Relaxed point defects in MoSi2 (I4/mmm)

Each is one defect in a periodic cell, named by the atoms that it adds and removes. Nearby atoms may have rearranged, and its site needn't be the most stable one. Unless it was free, the lattice is the bulk crystal's, which may come from another functional.

One interstitial He atom (HeMo16Si32), relaxed in r2SCAN with the lattice free:
49
Lattice="6.4338 6.4338 0 6.4338 -6.4338 0 6.4338 0 -7.8418" pbc="T T T"
Mo 12.867 -3.212 -7.835
Mo 12.867 0 -7.835
Si 11.249 -4.819 -6.556
Si 8.208 -1.606 -6.603
Si 8.05 1.614 -6.556
Si 11.249 1.607 -6.556
Si 14.484 1.607 -6.556
Si 11.092 4.828 -6.603
Si 11.268 -1.606 -6.547
Si 14.465 -1.606 -6.547
He 6.433 -1.606 -5.875
Si 9.653 -3.223 -5.195
Si 12.867 -3.204 -5.204
Si 9.653 0.011 -5.195
Si 12.867 -0.008 -5.204
Si 16.08 0.011 -5.195
Si 9.646 3.21 -5.195
Si 6.433 0.169 -5.148
Si 12.867 3.053 -5.148
Mo 8.05 -4.842 -3.902
Mo 11.249 -4.804 -3.902
Mo 4.809 -1.606 -3.9
Mo 8.057 -1.606 -3.9
Mo 11.26 -1.606 -3.916
Mo 8.05 1.629 -3.902
Mo 11.249 1.592 -3.902
Mo 8.04 4.828 -3.916
Si 6.433 -3.205 -2.623
Si 9.639 -3.205 -2.62
Si 3.227 -0.008 -2.62
Si 6.433 -0.007 -2.623
Si 9.639 -0.007 -2.62
Si 12.867 -0.007 -2.618
Si 6.433 3.229 -2.618
Si 9.661 3.229 -2.62
Si 8.031 -4.834 -1.288
Si 4.834 -1.606 -1.291
Si 8.032 -1.606 -1.291
Si 11.268 -1.606 -1.286
Si 4.834 1.622 -1.288
Si 8.031 1.622 -1.288
Si 11.268 1.6 -1.288
Si 8.031 4.828 -1.286
Mo 6.433 -6.416 -0.008
Mo 3.235 -3.224 -0.007
Mo 9.631 -3.224 -0.007
Mo 3.235 0.011 -0.007
Mo 9.631 0.011 -0.007
Mo 6.433 3.204 -0.008
